Relaxed point defects in In3GaP4 (P-43m)

Each is one defect in a periodic cell, named by the atoms that it adds and removes. Nearby atoms may have rearranged, and its site needn't be the most stable one. Unless it was free, the lattice is the bulk crystal's, which may come from another functional.

Fe in place of one In atom (FeGa6In17P24, atomic moments summing to 4.2 μB), loosely relaxed in r2SCAN:
48
Lattice="-5.7917 -5.7917 5.7917 -5.7917 5.7917 5.7917 -5.7917 0 -11.5834" pbc="T T T"
In -8.646 0.034 -8.687
P -7.06 1.499 -7.285
P -10.176 -1.367 -7.188
Ga -11.589 -5.751 -5.761
In -8.717 -2.902 -5.769
Ga -11.565 -0.03 -5.761
Ga -5.784 0.039 -5.821
In -8.653 2.892 -5.817
P -7.172 -1.366 -4.437
P -10.177 1.388 -4.416
P -4.409 1.402 -4.403
P -10.314 -4.29 -4.296
P -12.847 -1.488 -4.303
Fe -11.583 -2.892 -2.894
In -14.446 -0.043 -2.895
In -8.717 -0.044 -2.896
In -2.894 0.008 -2.896
In -11.579 2.895 -2.896
In -5.807 2.897 -2.881
P -10.317 -1.487 -1.487
P -15.992 -1.363 -1.353
P -4.406 -1.388 -1.392
P -12.984 1.39 -1.376
P -7.197 1.36 -1.386
P -10.197 4.407 -1.38
In -8.716 -2.893 -0.04
Ga -11.597 -0.029 -0.03
Ga -5.792 -0.003 0.002
In -8.683 2.89 0.004
P -12.984 -1.367 1.398
P -7.186 -1.396 1.366
P -10.198 1.357 1.363
P -4.41 1.39 1.396
P -7.173 4.404 1.393
In -5.77 -2.895 2.881
In -14.516 0.035 2.894
In -8.686 -0.013 2.896
In -11.579 2.897 2.866
In -5.79 2.897 2.926
P -7.17 -4.39 4.401
P -10.185 -1.395 4.427
P -12.962 1.39 4.396
P -7.171 1.355 4.429
In -8.655 -2.894 5.831
Ga -11.58 -0.002 5.791
In -8.687 2.889 5.785
P -10.174 1.36 7.178
P -7.173 4.405 7.172

Fe in place of one In atom (FeGa6In17P24, charge +2, atomic moments summing to 2.9 μB), loosely relaxed in r2SCAN:
48
Lattice="-5.7917 -5.7917 5.7917 -5.7917 5.7917 5.7917 -5.7917 0 -11.5834" pbc="T T T"
P -7.022 1.555 -7.274
P -10.214 4.412 -7.151
In -8.712 -2.885 -5.812
Ga -11.523 -0.026 -5.816
Ga -5.742 0.025 -5.796
In -8.681 2.914 -5.791
P -7.183 -1.375 -4.457
P -10.195 1.369 -4.42
P -4.432 1.407 -4.392
P -10.396 -4.246 -4.331
P -12.783 -1.542 -4.316
Fe -11.587 -2.907 -2.901
In -14.444 -0.074 -2.876
In -8.737 -0.075 -2.933
In -2.905 -0.012 -2.909
In -11.597 2.892 -2.906
In -5.845 2.888 -2.865
P -10.428 -1.53 -1.478
P -4.413 -1.401 -1.4
P -7.239 1.318 -1.397
P -12.992 1.375 -1.384
P -10.221 4.41 -1.392
In -8.712 -2.927 -0.02
Ga -11.659 -0.019 0.014
Ga -5.805 -0.025 -0.021
Ga -0.057 0.02 -0.026
In -8.695 2.872 -0.004
P -13.03 -1.355 1.425
P -7.199 -1.399 1.351
P -10.215 1.343 1.355
P -4.43 1.385 1.374
P -7.187 4.389 1.38
In -5.763 -2.903 2.846
In -2.839 0.062 2.84
In -8.697 -0.025 2.889
In -14.553 0.065 2.924
In -11.587 2.885 2.863
In -5.809 2.88 2.91
P -7.171 -4.389 4.371
P -10.199 -1.403 4.422
P -4.364 -1.358 4.359
P -7.178 1.336 4.43
P -12.967 1.387 4.397
In -8.679 -2.933 5.789
Ga -11.587 -0.022 5.793
In -8.7 2.872 5.778
P -10.158 1.322 7.175
P -7.174 4.408 7.159

Cr in place of one Ga atom (CrGa5In18P24, charge +3), relaxed in r2SCAN:
48
Lattice="-5.7917 -5.7917 5.7917 -5.7917 5.7917 5.7917 -5.7917 0 -11.5834" pbc="T T T"
P -7.058 -1.264 -10.303
In -8.708 0.042 -8.661
P -10.194 -1.402 -7.173
P -7.172 1.386 -7.171
In -8.657 -2.885 -5.811
Ga -5.798 -0.002 -5.763
In -8.674 2.879 -5.749
P -10.296 -4.487 -4.502
P -7.178 -1.391 -4.391
P -10.206 1.378 -4.418
P -4.414 1.397 -4.401
In -11.615 -2.883 -2.883
In -8.676 0.002 -2.886
In -2.933 -0.024 -2.911
In -11.522 2.876 -2.87
In -5.808 2.896 -2.902
P -10.181 -1.398 -1.4
P -4.412 -1.363 -1.353
P -12.969 1.383 -1.39
P -7.179 1.392 -1.38
P -10.208 4.44 -1.381
In -8.691 -2.911 -0.001
Ga -11.55 0.001 -0.021
Ga -5.828 -0.004 0.016
In -8.684 2.893 -0.001
P -12.962 -1.359 1.353
P -7.197 -1.4 1.399
P -10.195 1.394 1.376
P -4.414 1.383 1.387
P -7.168 4.444 1.38
In -5.763 -2.884 2.881
In -14.448 -0.024 2.908
In -8.703 0.002 2.883
In -11.57 2.895 2.894
In -5.85 2.88 2.865
P -10.202 -1.389 4.388
P -12.964 1.4 4.397
P -7.167 1.379 4.412
P -7.084 -4.493 4.509
In -8.699 2.875 5.747
Cr -5.795 -5.78 5.796
In -8.723 -2.884 5.809
Ga -11.578 0.002 5.759
Ga -5.789 -0.006 5.786
P -7.181 -1.395 7.167
P -10.206 1.384 7.174
In -8.664 0.04 8.653
P -10.324 -1.255 10.308

Cr in place of one Ga atom (CrGa5In18P24, charge +1, atomic moments summing to 1.9 μB), loosely relaxed in r2SCAN:
48
Lattice="-5.7917 -5.7917 5.7917 -5.7917 5.7917 5.7917 -5.7917 0 -11.5834" pbc="T T T"
In -8.692 0.019 -8.678
P -7.178 1.394 -7.173
In -8.677 -2.891 -5.811
Ga -5.794 0.002 -5.781
In -8.69 2.901 -5.774
P -10.243 -4.444 -4.451
P -7.183 -1.388 -4.406
P -10.197 1.385 -4.408
P -4.405 1.389 -4.401
In -11.599 -2.889 -2.895
In -8.68 0.001 -2.892
In -2.907 -0.018 -2.898
In -11.556 2.905 -2.898
In -5.794 2.896 -2.895
P -10.19 -1.392 -1.393
P -4.419 -1.379 -1.378
P -12.967 1.393 -1.398
P -7.175 1.387 -1.381
P -10.2 4.422 -1.381
In -8.687 -2.905 -0.002
Ga -11.575 0.002 -0.014
Ga -5.802 0.003 0.012
In -8.689 2.895 -0.003
P -1.348 -1.339 1.343
P -12.958 -1.379 1.375
P -7.185 -1.393 1.39
P -10.199 1.387 1.378
P -4.412 1.395 1.397
P -7.178 4.42 1.378
In -5.777 -2.889 2.89
In -14.469 -0.018 2.894
In -8.695 0 2.888
In -11.581 2.896 2.889
In -5.82 2.907 2.896
P -7.133 -4.445 4.448
P -10.193 -1.388 4.402
P -4.406 -1.385 4.408
P -12.971 1.389 4.396
P -7.18 1.385 4.405
Cr -5.798 -5.784 5.798
In -8.697 -2.893 5.807
Ga -11.583 -0.001 5.778
Ga -5.793 0.008 5.791
In -8.688 2.898 5.77
P -7.181 -1.383 7.176
P -10.202 1.391 7.173
In -8.686 0.02 8.676
P -10.246 -1.33 10.246

Cr in place of one Ga atom (CrGa5In18P24, charge -1, atomic moments summing to 3.2 μB), loosely relaxed in r2SCAN:
48
Lattice="-5.7917 -5.7917 5.7917 -5.7917 5.7917 5.7917 -5.7917 0 -11.5834" pbc="T T T"
P -7.205 1.389 -7.182
In -8.701 -2.946 -5.769
Ga -5.814 0.006 -5.817
In -8.699 2.942 -5.824
P -10.161 -4.463 -4.36
P -7.186 -1.384 -4.423
P -10.208 1.418 -4.42
P -4.439 1.402 -4.445
In -11.557 -2.936 -2.908
In -5.799 -2.883 -2.896
In -14.427 -0.032 -2.933
In -8.701 0.015 -2.923
In -2.938 0.017 -2.946
In -11.611 2.938 -2.909
P -10.203 -1.373 -1.397
P -4.414 -1.374 -1.394
P -12.953 1.384 -1.395
P -7.18 1.387 -1.399
P -10.193 4.41 -1.378
In -8.69 -2.873 -0.002
Ga -11.58 0.006 0.002
Ga -5.798 0.003 -0.003
In -8.689 2.89 -0.002
P -12.963 -1.374 1.392
P -7.175 -1.378 1.397
P -1.419 -1.323 1.418
P -10.196 1.387 1.398
P -4.424 1.382 1.39
P -7.183 4.409 1.375
In -11.578 -2.882 2.893
In -5.818 -2.939 2.908
In -14.439 0.019 2.942
In -8.675 0.014 2.921
In -2.95 -0.031 2.93
In -5.765 2.937 2.903
P -7.218 -4.467 4.361
P -10.191 -1.383 4.421
P -4.436 -1.42 4.435
P -12.939 1.402 4.444
P -7.167 1.418 4.417
Cr -5.793 -5.787 5.792
In -8.675 -2.946 5.765
Ga -11.564 0.006 5.815
Ga -5.793 -0.001 5.791
In -8.677 2.941 5.819
P -7.149 -1.42 7.147
P -10.171 1.39 7.181
P -10.169 -1.323 10.162

Cr in place of one Ga atom (CrGa5In18P24, charge -3, atomic moments summing to 2.1 μB), loosely relaxed in r2SCAN:
48
Lattice="-5.7917 -5.7917 5.7917 -5.7917 5.7917 5.7917 -5.7917 0 -11.5834" pbc="T T T"
P -10.186 -1.397 -7.175
P -7.181 1.394 -7.219
In -8.683 -2.913 -5.761
Ga -5.806 0.04 -5.826
In -8.712 2.911 -5.846
P -10.18 -4.437 -4.436
P -7.16 -1.346 -4.414
P -10.202 1.376 -4.421
P -4.416 1.406 -4.42
P -12.958 4.358 -4.4
In -11.528 -2.913 -2.942
In -5.792 -2.868 -2.881
In -14.496 -0.062 -2.864
In -8.704 0.011 -2.897
In -2.892 0.027 -2.9
In -11.615 2.869 -2.891
P -10.207 -1.369 -1.371
P -4.392 -1.379 -1.371
P -12.969 1.352 -1.366
P -7.193 1.42 -1.397
P -10.209 4.42 -1.396
In -8.683 -2.867 0
Ga -11.592 -0.012 0.024
Ga -5.781 0.041 -0.018
Cr -0.059 0.026 0.023
In -8.71 2.904 0.004
P -12.988 -1.407 1.391
P -7.166 -1.342 1.364
P -10.215 1.405 1.406
P -4.391 1.387 1.387
P -7.186 4.39 1.392
In -11.576 -2.87 2.9
In -5.809 -2.884 2.888
In -2.87 -0.055 2.857
In -14.481 0.039 2.881
In -8.682 0.025 2.899
In -5.754 2.914 2.92
P -7.16 -4.415 4.352
P -10.199 -1.363 4.423
P -12.962 1.404 4.422
P -7.169 1.387 4.41
P -4.458 4.455 4.456
In -8.649 -2.94 5.744
Ga -11.588 0.014 5.821
Ga -5.798 -0.038 5.784
In -8.685 2.883 5.829
P -7.177 -1.402 7.17
P -10.199 1.373 7.2

Cr in place of one Ga atom (CrGa5In18P24, charge -2, atomic moments summing to 3.7 μB), loosely relaxed in r2SCAN:
48
Lattice="-5.7917 -5.7917 5.7917 -5.7917 5.7917 5.7917 -5.7917 0 -11.5834" pbc="T T T"
P -7.164 1.369 -7.2
In -8.697 2.887 -5.853
In -8.706 -2.899 -5.752
Ga -5.78 0.009 -5.819
P -10.191 -4.385 -4.388
P -7.156 -1.362 -4.414
P -10.201 1.392 -4.408
P -4.411 1.398 -4.426
P -12.966 4.385 -4.403
In -11.548 -2.893 -2.906
In -5.792 -2.876 -2.882
In -14.495 -0.056 -2.874
In -8.694 0.007 -2.907
In -2.879 0.044 -2.891
In -11.642 2.884 -2.897
P -10.21 -1.351 -1.365
P -4.384 -1.387 -1.385
P -12.988 1.37 -1.358
P -7.172 1.397 -1.399
P -10.198 4.395 -1.399
In -8.688 -2.868 -0.001
Ga -11.607 0.009 0.024
Ga -5.772 0.009 -0.025
In -8.69 2.901 -0.002
P -12.993 -1.388 1.384
P -7.167 -1.351 1.364
P -10.206 1.397 1.397
P -4.388 1.37 1.356
P -7.18 4.393 1.396
In -11.585 -2.876 2.881
In -5.825 -2.893 2.903
In -2.882 -0.056 2.871
In -14.497 0.045 2.886
In -8.683 0.008 2.905
In -5.734 2.884 2.894
P -7.186 -4.384 4.382
P -10.221 -1.361 4.413
P -4.413 -1.383 4.412
P -12.967 1.397 4.425
P -7.175 1.392 4.405
P -4.412 4.388 4.402
In -8.67 -2.899 5.747
Cr -5.796 -5.778 5.79
Ga -11.599 0.009 5.818
Ga -5.793 -0.007 5.791
In -8.68 2.886 5.849
P -7.171 -1.383 7.169
P -10.213 1.369 7.198

Cr in place of one Ga atom (CrGa5In18P24, atomic moments summing to 2.6 μB), loosely relaxed in r2SCAN:
48
Lattice="-5.7917 -5.7917 5.7917 -5.7917 5.7917 5.7917 -5.7917 0 -11.5834" pbc="T T T"
P -7.168 1.377 -7.191
In -8.677 -2.91 -5.806
Ga -5.785 0.001 -5.798
In -8.655 2.902 -5.81
P -10.218 -4.455 -4.473
P -7.18 -1.383 -4.421
P -10.193 1.41 -4.424
P -4.404 1.39 -4.403
In -11.573 -2.928 -2.933
In -5.796 -2.89 -2.903
In -14.421 0.002 -2.934
In -8.69 0.011 -2.911
In -2.911 0.002 -2.874
In -11.577 2.94 -2.928
P -10.194 -1.394 -1.411
P -4.434 -1.379 -1.372
P -15.924 -1.335 -1.402
P -12.942 1.404 -1.412
P -7.182 1.388 -1.384
P -10.186 4.422 -1.395
In -8.69 -2.89 -0.003
Ga -11.567 0.008 -0.023
Ga -5.812 0.006 0.021
In -8.687 2.905 -0.001
P -12.943 -1.378 1.37
P -7.185 -1.398 1.409
P -1.448 -1.325 1.402
P -10.193 1.389 1.382
P -4.437 1.403 1.407
P -7.188 4.425 1.393
In -11.579 -2.889 2.899
In -5.806 -2.929 2.934
In -14.466 0.001 2.871
In -8.685 0.011 2.908
In -2.956 0.003 2.932
In -5.797 2.938 2.923
P -10.202 -1.377 4.418
P -4.43 -1.395 4.43
P -12.974 1.392 4.399
P -7.183 1.411 4.422
P -7.171 -4.45 4.477
In -8.708 -2.902 5.801
Ga -11.593 0.007 5.796
Ga -5.794 0.012 5.791
In -8.716 2.907 5.808
Cr -5.793 5.708 5.785
P -7.156 -1.395 7.153
P -10.206 1.38 7.193

Cr in place of one Ga atom (CrGa5In18P24, charge +2, atomic moments summing to 1.4 μB), loosely relaxed in r2SCAN:
48
Lattice="-5.7917 -5.7917 5.7917 -5.7917 5.7917 5.7917 -5.7917 0 -11.5834" pbc="T T T"
P -7.138 -1.313 -10.222
P -10.19 -1.379 -7.174
P -7.166 1.387 -7.18
In -8.673 -2.885 -5.807
Ga -5.788 -0.009 -5.779
In -8.68 2.876 -5.783
P -10.233 -4.425 -4.444
P -7.167 -1.391 -4.395
P -10.203 1.384 -4.419
P -4.399 1.386 -4.409
In -11.598 -2.883 -2.899
In -14.453 0.027 -2.899
In -8.692 -0.01 -2.909
In -2.901 -0.001 -2.897
In -11.555 2.882 -2.9
In -5.796 2.885 -2.916
P -10.193 -1.39 -1.391
P -4.404 -1.365 -1.364
P -12.96 1.399 -1.388
P -7.178 1.38 -1.399
P -10.197 4.422 -1.388
In -8.688 -2.898 -0.004
Ga -11.563 0.007 -0.009
Ga -5.815 0.006 0.006
In -8.685 2.861 -0.003
P -12.97 -1.364 1.364
P -7.185 -1.392 1.387
P -10.194 1.379 1.393
P -4.418 1.4 1.383
P -7.181 4.423 1.384
In -5.779 -2.883 2.902
In -14.478 0.001 2.89
In -8.685 -0.009 2.908
In -2.926 0.028 2.897
In -11.578 2.884 2.909
In -5.819 2.888 2.896
P -7.149 -4.426 4.442
P -10.207 -1.391 4.396
P -12.974 1.382 4.403
P -7.169 1.385 4.416
Cr -5.8 -5.775 5.796
In -8.701 -2.886 5.805
Ga -11.588 -0.008 5.778
Ga -5.792 -0.005 5.79
In -8.704 2.868 5.774
P -7.185 -1.377 7.172
P -10.214 1.386 7.185
P -10.249 -1.303 10.228

Mn in place of one In atom (Ga6In17MnP24, charge +4), loosely relaxed in r2SCAN:
48
Lattice="-5.7917 -5.7917 5.7917 -5.7917 5.7917 5.7917 -5.7917 0 -11.5834" pbc="T T T"
P -7.173 -1.388 -10.179
P -6.95 1.624 -7.386
P -10.18 -1.359 -7.185
In -8.684 -2.854 -5.794
Ga -11.53 -0.036 -5.759
Ga -5.699 0.015 -5.817
In -8.68 2.938 -5.794
P -7.12 -1.349 -4.453
P -10.168 1.365 -4.422
P -4.417 1.444 -4.43
P -10.427 -4.16 -4.195
P -12.746 -1.562 -4.19
Mn -11.58 -2.888 -2.889
In -8.678 -0.051 -2.93
In -14.492 -0.047 -2.859
In -2.888 0.024 -2.892
In -11.575 2.874 -2.907
In -5.809 2.885 -2.853
P -10.419 -1.553 -1.581
P -4.397 -1.373 -1.397
P -7.202 1.34 -1.383
P -12.989 1.378 -1.372
P -10.197 4.404 -1.413
In -8.671 -2.911 -0.057
Ga -11.633 -0.037 -0.034
Ga -5.799 -0.013 -0.007
Ga -0.083 0.02 0.023
In -8.679 2.889 -0.001
P -10.178 1.317 1.324
P -12.98 -1.36 1.4
P -7.181 -1.39 1.35
P -4.447 1.404 1.414
P -7.184 4.413 1.395
In -2.892 0.023 2.845
In -11.511 2.873 2.843
In -5.765 -2.899 2.851
In -14.471 0.027 2.947
In -8.689 -0.042 2.903
In -5.86 2.87 2.948
P -7.157 -4.341 4.426
P -10.192 -1.398 4.443
P -12.918 1.41 4.383
P -7.194 1.319 4.469
P -4.462 4.442 4.456
In -8.705 -2.915 5.845
Ga -11.581 -0.014 5.795
In -8.702 2.888 5.788
P -10.174 1.339 7.173

Mn in place of one In atom (Ga6In17MnP24, charge +2, atomic moments summing to 2.4 μB), loosely relaxed in r2SCAN:
48
Lattice="-5.7917 -5.7917 5.7917 -5.7917 5.7917 5.7917 -5.7917 0 -11.5834" pbc="T T T"
P -7.032 1.517 -7.294
P -10.171 -1.36 -7.202
In -8.707 -2.859 -5.784
Ga -11.511 0.004 -5.797
Ga -5.732 0.022 -5.801
In -8.662 2.932 -5.802
P -7.163 -1.362 -4.44
P -10.167 1.392 -4.417
P -4.416 1.41 -4.397
P -10.352 -4.265 -4.284
P -12.796 -1.503 -4.295
Mn -11.586 -2.885 -2.889
In -14.46 -0.036 -2.865
In -8.699 -0.034 -2.923
In -2.892 0.001 -2.899
In -11.579 2.901 -2.897
In -5.812 2.895 -2.863
P -10.367 -1.499 -1.493
P -4.401 -1.39 -1.398
P -7.206 1.344 -1.386
P -12.993 1.397 -1.374
P -10.195 4.405 -1.38
P -16.002 -1.359 -1.345
In -8.696 -2.929 -0.028
Ga -11.651 0.006 0.005
Ga -5.795 -0.018 -0.013
Ga -0.062 0.022 0.01
In -8.674 2.882 0.009
P -12.995 -1.356 1.414
P -7.194 -1.395 1.352
P -10.193 1.347 1.357
P -4.429 1.385 1.39
P -7.172 4.399 1.397
In -5.763 -2.899 2.858
In -14.514 0.045 2.937
In -8.686 -0.027 2.896
In -2.858 0.042 2.853
In -11.568 2.89 2.864
In -5.799 2.892 2.928
P -7.162 -4.378 4.395
P -10.18 -1.397 4.44
P -7.173 1.345 4.433
P -12.942 1.387 4.401
In -8.675 -2.929 5.819
Ga -11.576 -0.016 5.804
In -8.695 2.878 5.779
P -10.16 1.34 7.177
P -7.178 4.401 7.172

Mn in place of one In atom (Ga6In17MnP24, atomic moments summing to 3.7 μB), loosely relaxed in r2SCAN:
48
Lattice="-5.7917 -5.7917 5.7917 -5.7917 5.7917 5.7917 -5.7917 0 -11.5834" pbc="T T T"
In -8.599 0.032 -8.698
P -7.011 1.45 -7.235
In -8.763 -2.897 -5.773
Ga -11.55 0.02 -5.811
Ga -5.797 -0.012 -5.769
In -8.607 2.895 -5.813
P -12.788 -1.435 -4.354
P -7.215 -1.391 -4.403
P -10.168 1.407 -4.431
P -4.427 1.385 -4.381
P -10.358 -4.339 -4.343
Mn -11.586 -2.891 -2.895
In -5.815 -2.897 -2.895
In -14.406 -0.034 -2.912
In -8.758 -0.039 -2.884
In -2.893 0.004 -2.894
In -11.579 2.897 -2.896
In -5.811 2.897 -2.861
P -15.946 -1.39 -1.391
P -10.382 -1.439 -1.437
P -4.411 -1.387 -1.39
P -12.994 1.41 -1.361
P -7.206 1.351 -1.376
P -10.205 4.391 -1.355
In -8.762 -2.891 -0.03
Ga -11.618 0.02 0.02
Ga -5.784 -0.003 0.004
In -8.681 2.882 0.017
P -12.986 -1.35 1.43
P -7.195 -1.395 1.357
P -10.205 1.38 1.397
P -4.374 1.39 1.383
P -7.17 4.404 1.392
In -5.764 -2.893 2.862
In -14.561 0.034 2.903
In -8.686 -0.013 2.895
In -5.764 2.895 2.896
P -7.148 -4.406 4.382
P -10.178 -1.392 4.435
P -4.383 -1.348 4.367
P -12.997 1.389 4.409
P -7.167 1.38 4.395
In -8.609 -2.892 5.819
Ga -11.59 -0.003 5.79
In -8.69 2.884 5.774
P -7.161 4.391 7.146
P -10.168 1.354 7.166
Ga -11.568 -0.01 11.562

Mn in place of one In atom (Ga6In17MnP24, charge -2, atomic moments summing to 3.8 μB), loosely relaxed in r2SCAN:
48
Lattice="-5.7917 -5.7917 5.7917 -5.7917 5.7917 5.7917 -5.7917 0 -11.5834" pbc="T T T"
In -8.658 0 -8.655
P -10.193 -1.386 -7.159
P -7.126 1.416 -7.202
Ga -11.534 -5.763 -5.762
In -8.715 -2.935 -5.771
Ga -5.816 0.012 -5.796
In -8.662 2.87 -5.809
P -12.89 -1.44 -4.36
P -7.199 -1.376 -4.397
P -10.202 1.382 -4.413
P -4.402 1.388 -4.414
P -12.951 4.411 -4.398
P -10.264 -4.322 -4.334
Mn -11.614 -2.925 -2.889
In -5.808 -2.897 -2.893
In -14.425 -0.023 -2.917
In -8.743 -0.029 -2.861
In -2.89 0.01 -2.892
In -11.577 2.884 -2.887
P -10.28 -1.483 -1.472
P -15.974 -1.377 -1.394
P -4.415 -1.376 -1.384
P -12.959 1.382 -1.374
P -7.179 1.39 -1.401
P -10.196 4.428 -1.392
In -8.726 -2.87 -0.049
Ga -11.541 -0.038 -0.034
Ga -5.802 0.012 0.001
In -8.698 2.894 -0.014
P -12.968 -1.393 1.376
P -7.182 -1.39 1.377
P -10.204 1.4 1.398
P -4.391 1.372 1.39
P -7.18 4.401 1.381
In -14.501 0.027 2.843
In -11.578 -2.881 2.89
In -5.767 -2.885 2.891
In -8.685 0.013 2.891
In -5.772 2.901 2.896
P -7.161 -4.399 4.405
P -10.182 -1.381 4.418
P -12.979 1.368 4.41
P -7.182 1.408 4.405
In -8.647 -2.877 5.822
Ga -11.572 0.001 5.794
Ga -5.812 -0.014 5.803
In -8.683 2.919 5.803
P -10.182 1.379 7.179

Mn in place of one In atom (Ga6In17MnP24, charge -4, atomic moments summing to 3 μB), loosely relaxed in r2SCAN:
48
Lattice="-5.7917 -5.7917 5.7917 -5.7917 5.7917 5.7917 -5.7917 0 -11.5834" pbc="T T T"
In -8.641 0.015 -8.652
P -7.104 1.435 -7.232
In -8.732 -2.927 -5.77
Ga -5.832 -0.003 -5.815
In -8.633 2.872 -5.823
Ga -11.594 -0.04 -5.748
P -7.194 -1.404 -4.404
P -10.181 1.396 -4.413
P -4.415 1.384 -4.412
P -12.966 4.398 -4.406
P -10.278 -4.322 -4.332
P -12.885 -1.478 -4.33
Mn -11.597 -2.89 -2.884
In -5.786 -2.887 -2.885
In -14.424 -0.043 -2.922
In -8.731 -0.039 -2.887
In -2.896 0.029 -2.895
In -11.576 2.887 -2.898
P -10.268 -1.468 -1.473
P -15.968 -1.395 -1.385
P -4.404 -1.362 -1.369
P -12.972 1.39 -1.382
P -7.18 1.381 -1.394
P -10.193 4.397 -1.386
Ga -11.554 -0.036 -0.052
In -8.735 -2.873 -0.037
Ga -17.315 0.011 0.032
Ga -5.784 0.035 0.02
In -8.687 2.889 -0.001
P -12.962 -1.38 1.391
P -7.189 -1.382 1.377
P -10.212 1.388 1.389
P -4.379 1.396 1.401
P -7.181 4.425 1.381
In -14.528 0.02 2.843
In -11.573 -2.892 2.898
In -5.796 -2.888 2.897
In -8.69 0.017 2.899
In -5.788 2.908 2.891
P -7.163 -4.415 4.413
P -10.194 -1.382 4.426
P -4.402 -1.382 4.399
P -12.998 1.391 4.389
P -7.165 1.392 4.406
In -8.633 -2.876 5.813
Ga -11.594 0.038 5.778
In -8.688 2.891 5.793
P -10.197 1.382 7.194

Mn in place of one In atom (Ga6In17MnP24, charge -3, atomic moments summing to 3.4 μB), loosely relaxed in r2SCAN:
48
Lattice="-5.7917 -5.7917 5.7917 -5.7917 5.7917 5.7917 -5.7917 0 -11.5834" pbc="T T T"
P -7.165 -1.373 -10.204
In -8.648 0.014 -8.647
P -10.194 -1.383 -7.17
P -7.111 1.427 -7.228
Ga -11.524 -5.758 -5.774
In -8.72 -2.936 -5.765
Ga -11.586 -0.018 -5.756
Ga -5.837 0.003 -5.814
In -8.634 2.875 -5.845
P -7.19 -1.396 -4.398
P -10.176 1.412 -4.427
P -4.427 1.373 -4.412
P -10.263 -4.326 -4.334
P -12.868 -1.452 -4.337
Mn -11.593 -2.917 -2.895
In -5.797 -2.896 -2.899
In -14.419 -0.022 -2.94
In -8.738 -0.032 -2.884
In -2.907 0.01 -2.885
In -11.585 2.884 -2.9
P -10.27 -1.477 -1.476
P -15.962 -1.377 -1.4
P -4.414 -1.389 -1.375
P -12.972 1.389 -1.377
P -7.18 1.367 -1.385
P -10.203 4.402 -1.379
Ga -11.554 -0.038 -0.05
In -8.737 -2.872 -0.041
Ga -5.786 0.006 0.019
In -8.688 2.898 -0.003
P -12.971 -1.38 1.381
P -7.194 -1.38 1.381
P -10.201 1.385 1.387
P -4.382 1.38 1.401
P -7.178 4.416 1.396
In -11.59 -2.887 2.897
In -5.79 -2.88 2.899
In -14.523 0.018 2.852
In -8.69 0.013 2.907
In -5.765 2.905 2.898
P -7.178 -4.402 4.413
P -10.194 -1.383 4.435
P -12.993 1.383 4.395
P -7.16 1.396 4.402
In -8.631 -2.869 5.849
Ga -11.597 0.018 5.784
In -8.676 2.901 5.8
P -10.203 1.383 7.177

Mn in place of one In atom (Ga6In17MnP24, charge -1, atomic moments summing to 4.4 μB), loosely relaxed in r2SCAN:
48
Lattice="-5.7917 -5.7917 5.7917 -5.7917 5.7917 5.7917 -5.7917 0 -11.5834" pbc="T T T"
In -8.643 0.023 -8.663
P -10.185 -1.375 -7.182
P -7.091 1.446 -7.239
Ga -11.55 -5.774 -5.776
In -8.723 -2.925 -5.767
Ga -11.587 -0.02 -5.77
Ga -5.82 0.016 -5.807
In -8.647 2.866 -5.818
P -12.878 -1.446 -4.352
P -7.193 -1.382 -4.41
P -10.186 1.389 -4.412
P -4.412 1.387 -4.405
P -10.279 -4.344 -4.344
Mn -11.581 -2.895 -2.894
In -5.804 -2.893 -2.903
In -14.434 -0.035 -2.923
In -8.729 -0.036 -2.871
In -2.895 0.009 -2.896
In -11.581 2.894 -2.897
In -5.802 2.898 -2.893
P -15.969 -1.38 -1.381
P -10.283 -1.444 -1.438
P -4.408 -1.385 -1.385
P -12.976 1.389 -1.38
P -7.186 1.374 -1.384
P -10.2 4.408 -1.376
In -8.726 -2.873 -0.03
Ga -11.575 -0.02 -0.021
Ga -5.787 0.007 0.008
In -8.688 2.894 0.002
P -12.977 -1.375 1.391
P -7.181 -1.388 1.377
P -10.201 1.38 1.384
P -4.387 1.388 1.388
P -7.171 4.408 1.389
In -5.779 -2.892 2.894
In -14.519 0.025 2.87
In -8.685 0 2.897
In -5.772 2.899 2.903
P -7.168 -4.406 4.405
P -10.192 -1.388 4.416
P -12.981 1.388 4.403
P -7.167 1.381 4.408
In -8.644 -2.872 5.82
Ga -11.585 0.007 5.786
In -8.683 2.892 5.789
P -10.187 1.376 7.179
P -7.171 4.407 7.167

Mn in place of one In atom (Ga6In17MnP24, charge +1, atomic moments summing to 3.1 μB), relaxed in r2SCAN:
48
Lattice="-5.7917 -5.7917 5.7917 -5.7917 5.7917 5.7917 -5.7917 0 -11.5834" pbc="T T T"
P -7.159 -1.366 -10.213
In -8.61 0.075 -8.717
P -10.138 -1.352 -7.217
P -7.048 1.525 -7.215
In -8.691 -2.893 -5.814
Ga -11.523 -0.015 -5.814
Ga -5.765 0.03 -5.77
In -8.677 2.906 -5.773
P -10.34 -4.276 -4.38
P -12.805 -1.505 -4.367
P -7.19 -1.376 -4.425
P -10.188 1.372 -4.399
P -4.419 1.406 -4.378
Mn -11.567 -2.903 -2.894
In -5.797 -2.895 -2.901
In -14.414 -0.072 -2.895
In -8.746 -0.075 -2.891
In -2.895 -0.005 -2.899
In -11.582 2.907 -2.898
In -5.833 2.898 -2.864
P -10.378 -1.491 -1.408
P -15.978 -1.382 -1.373
P -4.4 -1.395 -1.384
P -7.224 1.337 -1.387
P -12.967 1.376 -1.388
P -10.213 4.427 -1.376
In -8.712 -2.899 0.003
Ga -11.628 -0.001 0.034
Ga -5.792 -0.012 -0.008
In -8.693 2.889 -0.002
P -7.178 -1.389 1.372
P -13.019 -1.349 1.43
P -10.202 1.372 1.384
P -4.4 1.391 1.369
P -7.177 4.395 1.388
In -5.747 -2.894 2.863
In -8.686 -0.014 2.899
In -14.551 0.076 2.915
In -5.783 2.886 2.902
P -7.159 -4.393 4.373
P -10.195 -1.392 4.424
P -12.975 1.397 4.419
P -7.164 1.358 4.421
Ga -5.806 -5.77 5.76
In -8.657 -2.91 5.783
Ga -11.581 -0.009 5.8
In -8.678 2.884 5.794
P -10.149 1.336 7.182
